Relaxed surfaces of In3Co4Sc3Pd2 (P-3m1)

Miller indices refer to the conventional cell with roughly a = 4.5 Å, c = 11.0 Å. A slab's termination, or an adsorbate's site, needn't be the most stable one. Unless it was free, the lattice is the bulk crystal's, which may come from another functional.

A (11-20) slab (24 Co, 18 In, 12 Pd and 18 Sc atoms), relaxed in r2SCAN:
72
Lattice="7.7596 0 0 0.1858 11.0432 0 0 0 26.2238" pbc="T T F"
In 2.681 3.697 7.347
In 5.265 7.346 7.347
In 0 0 7.43
Co 2.553 0.983 7.545
Sc 5.221 1.82 7.464
Pd 0.123 2.723 7.546
Sc 0.093 5.522 7.467
Pd 7.822 8.321 7.546
Sc 2.724 9.224 7.464
Co 5.393 10.061 7.545
Co 5.159 4.658 7.564
Co 2.786 6.385 7.564
In 3.88 0 9.704
Co 6.47 0.931 9.695
Sc 1.334 1.786 9.729
Pd 3.945 2.755 9.71
In 6.531 3.743 9.702
Co 1.366 4.593 9.654
Co 6.579 6.45 9.654
In 1.414 7.3 9.702
Pd 4 8.289 9.71
Sc 6.611 9.257 9.729
Co 1.475 10.112 9.695
Sc 3.973 5.522 9.756
In 0 0 11.975
Co 2.61 0.919 11.989
Sc 5.21 1.792 11.988
Pd 0.047 2.763 11.975
In 2.65 3.733 11.974
Co 5.242 4.591 12.002
Sc 0.093 5.522 11.963
Co 2.704 6.452 12.002
In 5.295 7.31 11.974
Pd 0.139 8.28 11.975
Sc 2.735 9.251 11.988
Co 5.335 10.124 11.989
In 3.88 0 14.249
Co 6.49 0.919 14.235
Sc 1.33 1.792 14.236
Pd 3.926 2.763 14.249
In 6.53 3.733 14.25
Co 1.362 4.591 14.222
Co 6.583 6.452 14.222
In 1.416 7.31 14.25
Pd 4.019 8.28 14.249
Sc 6.615 9.251 14.236
Co 1.455 10.124 14.235
Sc 3.973 5.522 14.261
In 0 0 16.52
Co 2.59 0.931 16.529
Sc 5.214 1.786 16.494
Pd 0.065 2.754 16.513
In 2.651 3.743 16.522
Sc 0.093 5.522 16.468
In 5.294 7.3 16.522
Pd 7.88 8.289 16.513
Sc 2.731 9.257 16.494
Co 5.355 10.112 16.529
Co 5.246 4.593 16.57
Co 2.699 6.45 16.57
Co 6.433 0.982 18.679
Pd 4.003 2.722 18.678
Co 1.279 4.658 18.659
Co 6.666 6.385 18.659
Pd 3.942 8.321 18.678
Co 1.513 10.061 18.679
In 3.88 0 18.794
Sc 1.341 1.82 18.76
Sc 3.973 5.522 18.757
Sc 6.604 9.224 18.76
In 6.56 3.697 18.876
In 1.385 7.346 18.876

A (01-14) slab (24 Co, 18 In, 12 Pd and 18 Sc atoms, net moment 0.2 μB), relaxed in r2SCAN:
72
Lattice="4.5295 0 0 0 18.8962 0 0 0 26.3302" pbc="T T F"
In 0 6.317 7.404
In 0 12.628 7.365
In 0 18.851 7.438
Sc 0 3.167 7.489
Sc 0 9.391 7.548
Sc 0 15.787 7.525
Pd 2.265 1.509 7.581
Co 2.265 4.843 7.644
Pd 2.265 11.108 7.578
Co 2.265 14.072 7.615
Co 2.265 17.426 7.612
Co 2.265 7.744 7.651
Co 0 1.577 9.706
Pd 0 4.728 9.746
Co 0 7.899 9.741
Co 0 11.001 9.72
In 2.265 15.764 9.711
In 2.265 3.129 9.791
Sc 2.265 6.338 9.798
In 2.265 9.442 9.755
Sc 2.265 12.547 9.802
Pd 0 14.167 9.751
Co 0 17.3 9.755
Sc 2.265 18.889 9.764
In 0 0.021 11.965
Co 2.265 1.574 12.04
Sc 0 3.149 12.024
Co 2.265 4.716 12.042
Sc 0 9.481 11.997
Co 2.265 11.013 12.047
In 0 12.592 12.027
Co 2.265 14.161 12.037
Pd 2.265 17.303 12.033
In 0 6.271 12.074
Pd 2.265 7.898 12.067
Sc 0 15.705 12.069
Pd 0 1.541 14.264
In 2.265 3.168 14.256
Co 0 4.722 14.288
Sc 2.265 6.289 14.306
Co 0 7.864 14.29
Pd 0 11.032 14.297
Sc 2.265 12.629 14.261
Co 0 14.173 14.293
In 2.265 15.743 14.303
Co 0 17.321 14.284
Sc 2.265 18.853 14.333
In 2.265 9.417 14.365
Sc 0 3.101 16.532
In 0 6.309 16.539
Sc 0 15.787 16.528
Co 2.265 1.539 16.59
Pd 2.265 4.71 16.584
Co 2.265 7.861 16.624
Sc 0 9.446 16.566
Co 2.265 11.034 16.576
In 0 12.571 16.619
Pd 2.265 14.168 16.579
Co 2.265 17.333 16.61
In 0 18.892 16.576
Co 0 1.694 18.679
Co 0 4.595 18.687
Pd 0 7.93 18.75
Co 0 10.908 18.718
Co 0 14.263 18.715
Sc 2.265 0.047 18.782
Sc 2.265 6.271 18.841
Sc 2.265 12.548 18.805
Pd 0 17.226 18.752
In 2.265 3.122 18.926
In 2.265 9.483 18.892
In 2.265 15.707 18.966

A (0001) slab (8 Co, 6 In, 4 Pd and 6 Sc atoms), relaxed in r2SCAN with the first 8 atoms held:
24
Lattice="4.5295 0 0 0 7.7596 0 0 0 24.9756" pbc="T T F"
Co 0 2.7 11.144
Co 2.265 6.58 11.144
In 2.265 1.412 11.999
In 0 5.291 11.999
Pd 0 0.128 12.973
Pd 2.265 4.008 12.973
Sc 0 2.728 13.941
Sc 2.265 6.608 13.941
Pd 0 0.048 7.68
Pd 2.265 3.928 7.68
In 0 2.657 8.387
In 2.265 6.536 8.387
Co 2.265 1.37 9.228
Co 0 5.249 9.228
Sc 0 0.099 10.232
Sc 2.265 3.979 10.232
Co 2.265 1.465 14.84
Co 0 5.344 14.84
In 0 0.214 15.814
In 2.265 4.094 15.814
Co 0 2.812 16.487
Co 2.265 6.692 16.487
Sc 2.265 1.543 17.387
Sc 0 5.423 17.387

A (01-13) slab (32 Co, 24 In, 16 Pd and 24 Sc atoms, net moment 0.7 μB), relaxed in r2SCAN:
96
Lattice="8.9849 0 0 2.2949 16.1827 0 0 0 25.5778" pbc="T T F"
Sc 9.109 4.026 7.571
Co 6.845 5.636 7.848
In 9.038 7.055 7.759
Co 2.238 5.59 7.905
In 4.539 6.985 7.874
Pd 2.308 8.519 8.204
Pd 6.799 8.538 8.202
Sc 4.539 10.234 8.315
Sc 9.058 10.245 8.328
In 4.603 13.374 8.715
In 9.069 13.37 8.709
Co 2.344 11.94 8.812
Co 6.833 11.895 8.808
Co 2.345 14.675 9.21
Co 6.839 14.706 9.23
Sc 2.277 0.214 9.258
Sc 6.808 0.215 9.251
Pd 9.039 1.921 9.446
In 2.347 3.476 9.517
In 6.75 3.496 9.486
Pd 4.561 1.869 9.556
Co 4.541 5.027 9.747
Co 9.033 5.056 9.866
Sc 6.785 6.704 10.137
Sc 2.277 6.702 10.154
Co 4.535 8.333 10.306
Co 9.029 8.315 10.3
In 2.283 9.849 10.586
In 6.775 9.847 10.594
Pd 4.522 11.438 10.785
Pd 9.016 11.442 10.8
Sc 2.266 13.04 11.128
Sc 6.764 13.039 11.123
Co 4.524 14.62 11.236
Co 9.029 14.621 11.224
In 0 0.004 11.468
In 6.787 16.165 11.489
Co 2.257 1.575 11.621
Co 6.754 1.572 11.622
Sc 4.513 3.14 11.905
Sc 9.002 3.128 11.901
Pd 2.255 4.715 12.04
Pd 6.77 4.721 12.021
In 4.509 6.374 12.23
In 8.996 6.4 12.273
Co 2.251 7.967 12.532
Co 6.73 7.958 12.527
Sc 4.5 9.522 12.793
Sc 8.989 9.521 12.785
Co 2.252 11.075 13.045
Co 6.759 11.084 13.051
In 4.493 12.642 13.305
In 8.98 12.669 13.348
Pd 2.249 14.327 13.537
Pd 6.718 14.321 13.556
Sc 4.487 15.914 13.677
Sc 8.976 15.902 13.672
Co 4.44 1.287 13.956
Co 8.937 1.284 13.957
In 2.209 2.856 14.11
In 6.702 2.877 14.089
Co 8.965 4.422 14.342
Co 4.46 4.422 14.354
Sc 2.238 6.002 14.45
Sc 6.725 6.003 14.455
Pd 4.472 7.6 14.778
Pd 8.966 7.604 14.792
In 2.221 9.193 14.992
In 6.714 9.195 14.984
Co 4.46 10.727 15.278
Co 8.953 10.709 15.272
Sc 2.227 12.34 15.423
Sc 6.704 12.338 15.441
Co 4.456 13.986 15.712
Co 8.948 14.015 15.83
Pd 6.633 0.991 16.022
Pd 2.155 0.938 16.132
In 6.739 15.546 16.092
In 11.142 15.567 16.061
Sc 4.386 2.645 16.326
Sc 8.917 2.646 16.319
Co 6.65 4.336 16.347
Co 2.159 4.367 16.367
Co 2.16 7.102 16.766
Co 6.656 7.148 16.769
In 4.42 5.673 16.869
In 8.886 5.668 16.863
Sc 4.431 8.797 17.25
Sc 8.95 8.808 17.263
Pd 2.196 10.523 17.373
Pd 6.689 10.504 17.375
In 8.95 12.057 17.704
Co 6.644 13.406 17.73
Co 2.266 13.452 17.672
In 4.451 11.987 17.819
Sc 4.38 15.017 18.007
